Relaxed surfaces of AgP3Ge2 (Cmc21)

Miller indices refer to the conventional cell with roughly a = 11.6 Å, b = 6.8 Å, c = 6.4 Å. A slab's termination, or an adsorbate's site, needn't be the most stable one. Unless it was free, the lattice is the bulk crystal's, which may come from another functional.

A (001) slab (4 Ag, 8 Ge and 12 P atoms), relaxed in r2SCAN with the first 12 atoms held:
24
Lattice="6.7109 0 0 -3.2453 5.874 0 0 0 25.0944" pbc="T T F"
Ge 4.472 3.845 10.427
Ge 1.203 5.774 10.427
P 0.994 1.684 10.606
P 5.596 1.856 11.224
P -1.081 5.796 11.224
Ag 2.165 3.669 11.441
Ge 2.262 0.1 13.654
Ge -1.006 2.029 13.654
P 2.472 4.19 13.833
P 4.547 0.078 14.451
P -2.131 4.018 14.451
Ag 1.301 2.205 14.668
Ge 2.387 0.251 7.166
Ge -0.934 2.211 7.166
P 2.587 4.384 7.214
P 4.666 0.241 8.06
P -2.045 4.201 8.06
Ag 1.458 2.471 8.335
Ge 4.57 3.752 16.927
Ge 1.074 5.814 16.927
P 0.867 1.47 16.97
Ag 2.089 3.541 17.214
P 5.589 1.771 17.781
P -1.152 5.749 17.781

A (310) slab (8 Ag, 16 Ge and 24 P atoms), relaxed in r2SCAN with the first 24 atoms held:
48
Lattice="6.4536 0 0 0 11.7501 0 0 0 25.8954" pbc="T T F"
P 5.659 4.109 10.555
Ge 5.479 7.821 10.637
Ge 5.479 0.017 10.688
P 3.049 7.647 10.742
P 3.049 11.587 10.783
Ag 3.266 3.583 10.852
Ag 0.039 2.103 11.688
P 6.276 5.849 11.758
P 6.276 9.789 11.799
Ge 2.252 5.67 11.853
Ge 2.252 9.615 11.904
P 2.432 1.577 11.986
P 5.659 9.922 13.91
Ge 5.479 1.883 13.992
Ge 5.479 5.829 14.043
P 3.049 1.709 14.097
P 3.049 5.649 14.138
Ag 3.266 9.395 14.207
Ag 0.039 7.916 15.043
P 6.276 11.662 15.113
P 6.276 3.851 15.153
Ge 2.252 11.482 15.208
Ge 2.252 3.677 15.258
P 2.432 7.389 15.341
P 5.812 10.35 6.95
Ge 5.497 2.04 7.187
P 3.101 2.016 7.504
P 3.092 5.823 7.516
Ge 5.407 6.09 7.651
Ag 3.717 9.514 7.855
Ag 6.407 8.333 8.267
P 6.314 0.049 8.423
Ge 2.346 11.712 8.433
P 6.306 4.023 8.463
Ge 2.26 3.911 8.58
P 2.392 7.581 8.621
P 5.619 3.917 17.274
Ge 5.486 7.587 17.316
P 3.079 7.475 17.433
P 3.088 11.449 17.473
Ge 5.573 11.537 17.463
Ag 3.18 3.166 17.629
Ag 0.49 1.984 18.041
Ge 2.18 5.409 18.245
P 6.319 5.676 18.38
P 6.328 9.482 18.391
Ge 2.27 9.459 18.708
P 2.585 1.149 18.946

A (110) slab (4 Ag, 8 Ge and 12 P atoms), relaxed in r2SCAN:
24
Lattice="6.4536 0 0 0 6.7109 0 0 0 24.6847" pbc="T T F"
P 2.669 4.31 7.444
P 2.996 2.143 7.513
Ge 5.284 2.32 7.496
Ag 0.264 4.333 7.622
P 6.254 1.095 9.34
P 3.007 5.426 9.347
Ge 5.414 5.523 9.386
Ge 2.24 1.043 9.478
P 5.627 2.251 11.124
Ge 2.251 4.255 11.34
P 6.26 4.349 11.308
Ag 3.25 1.942 11.596
Ag 0.023 1.083 13.088
Ge 5.478 5.48 13.344
P 3.033 5.387 13.377
P 2.4 0.773 13.56
Ge 5.467 1.982 15.206
P 3.027 1.93 15.345
Ge 2.187 4.213 15.299
P 6.234 4.31 15.338
Ag 3.491 5.403 17.063
Ge 2.058 0.705 17.189
P 6.223 0.882 17.172
P 5.896 5.426 17.24

A (111) slab (12 Ag, 24 Ge and 36 P atoms), relaxed in r2SCAN with the first 26 atoms held:
72
Lattice="9.3105 0 0 -4.6783 12.5801 0 0 0 27.4322" pbc="T T F"
Ge 5.048 0.593 11.544
Ge 2.709 6.883 11.544
Ag 0.962 2.432 11.759
Ag -1.377 8.722 11.759
P 4.79 2.935 12.097
P 2.451 9.225 12.097
P 8.851 0.654 12.665
P 6.512 6.944 12.665
P 2.842 3.459 12.985
P -1.527 5.168 12.954
P 0.503 9.749 12.985
P -3.867 11.458 12.954
P 2.427 5.554 13.527
P 0.088 11.844 13.527
Ge 6.396 3.427 13.864
Ge 4.057 9.717 13.864
P 7.759 1.497 14.384
P 5.42 7.787 14.384
Ge 0.228 5.936 14.462
Ge -2.111 12.226 14.462
Ag 2.577 2.111 15.014
Ag 0.238 8.401 15.014
Ge 4.04 6.039 15.29
Ge 1.701 12.329 15.29
Ge 0.211 2.257 15.888
Ge -2.128 8.547 15.888
Ge -3.553 11.761 7.345
P 0.465 1.452 7.78
Ag 5.846 0.517 8.044
Ag 3.473 6.897 8.09
P 1.93 5.07 8.233
P -0.594 11.456 8.295
P 5.301 8.389 8.439
P 0.831 9.712 8.472
P 3.419 3.456 8.555
P -2.306 7.155 8.572
P 7.8 1.735 8.695
P 7.335 3.823 9.142
P 4.875 10.41 9.216
Ge 2.008 1.863 9.552
Ge -0.358 8.021 9.61
P 0.96 6.043 10.03
Ge 2.503 10.536 10.049
Ge 5.123 4.201 10.064
P -1.447 12.443 10.104
Ag 5.14 6.729 10.504
Ag 7.406 0.376 10.727
Ge -0.47 4.341 10.952
Ge -2.799 10.674 10.974
Ag 2.612 10.057 15.946
Ag 5.671 4.313 16.113
P -2.572 10.887 16.446
P 0.051 4.598 16.495
P 4.073 2.649 16.842
P 5.163 0.803 17.126
P 4.693 11.273 17.084
P -1.847 5.259 17.424
P 3.008 6.532 17.353
P 1.713 8.282 17.419
P -0.175 0.778 17.769
P -2.177 7.375 17.948
Ge -1.312 12.078 18.137
Ge 1.586 4.87 18.448
Ag 3.671 9.621 18.641
P 3.018 2.965 18.711
Ge 6.9 0.96 18.848
Ag 7.063 3.442 18.929
Ge 4.786 7.359 18.863
Ge 0.001 8.064 19.216
Ge 1.72 1.041 19.405
P -0.197 10.502 19.426
Ge 1.945 11.175 19.569

A (311) slab (16 Ag, 32 Ge and 48 P atoms), relaxed in r2SCAN with the first 36 atoms held:
96
Lattice="9.3896 0 0 -3.9175 18.2042 0 0 0 26.3517" pbc="T T F"
P -0.872 8.1 11.539
P -2.831 17.203 11.539
P 3.564 2.062 11.575
Ag 6.323 5.057 11.577
P 1.605 11.164 11.575
Ag 4.364 14.159 11.577
P 2.846 7.386 12.126
P 0.887 16.488 12.126
P 7.282 1.348 12.162
P 5.323 10.45 12.162
Ag 0.385 4.148 12.324
Ag -1.574 13.25 12.324
Ge 0.65 6.625 12.744
Ge -1.308 15.728 12.744
Ge 5.086 0.594 12.789
Ge 3.127 9.697 12.789
P 7.528 3.393 12.945
P 5.569 12.495 12.945
Ge 9.099 0.096 13.198
P 2.469 3.127 13.163
Ge 4.664 6.127 13.153
Ge 7.141 9.198 13.198
P 0.51 12.229 13.163
Ge 2.705 15.229 13.153
P 3.564 4.479 14.515
P 1.605 13.581 14.515
Ag 1.369 1.435 14.554
P 6.041 7.543 14.552
Ag -0.59 10.538 14.554
P 4.082 16.645 14.552
P 7.282 3.765 15.102
P 0.369 6.829 15.139
P 5.323 12.867 15.102
P -1.59 15.931 15.139
Ag 4.821 0.527 15.3
Ag 2.862 9.629 15.3
Ge 6.384 13.416 7.593
P 3.049 11.684 7.925
Ge 1.232 7.978 8.502
P 5.738 2.312 8.574
P -0.426 6.171 8.653
Ag 3.459 9.416 8.665
P -2.256 15.246 8.784
P -1.329 11.104 8.929
Ag 4.55 0.215 9.032
P 0.967 14.277 9.031
P 3.054 4.976 9.093
P 4.729 12.499 9.076
Ge 0.887 4.576 9.716
Ag 5.456 7.881 9.654
Ag 3.502 16.968 9.686
Ge 7.507 1.356 9.756
Ge 5.863 10.485 9.757
P 3.089 7.015 9.909
Ge 2.438 12.696 9.931
Ge -1.075 13.335 9.851
P 1.163 16.214 9.968
Ge 2.066 0.813 10.107
Ge 0.19 9.723 10.149
P 0.255 2.463 10.153
Ge 4.769 3.644 10.21
P 7.521 6.721 10.195
P 5.591 15.786 10.191
Ge 5.078 3.008 15.699
Ge 3.127 12.099 15.711
Ge 7.564 6.113 15.803
Ge 5.611 15.21 15.825
P 0.619 8.88 15.883
P -1.383 17.99 15.922
Ge -0.281 2.49 16.118
Ge -2.271 11.547 16.109
P 3.04 17.857 16.095
Ge 2.127 5.515 16.246
P 4.913 8.582 16.153
Ge 0.063 14.459 16.241
Ag 1.834 16.019 17.129
P 6.063 9.911 17.435
P 8.128 0.845 17.48
P 1.052 3.838 17.548
Ag 4.015 6.819 17.601
P -1.055 12.887 17.582
P 4.648 3.232 18.013
P 0.267 9.013 18.029
P 2.688 12.356 18.047
Ag 4.412 15.385 18.118
P -1.395 18.188 18.095
Ge 7.423 8.278 18.315
Ag 7.17 5.717 18.38
Ge -3.651 17.528 18.388
Ge 1.713 7.14 18.747
P 0.188 5.385 18.833
Ge 0.531 11.477 18.845
P 2.287 14.265 18.766
Ge 2.575 2.315 18.883
P 4.886 5.065 19.211
Ge 6.451 3.388 19.595
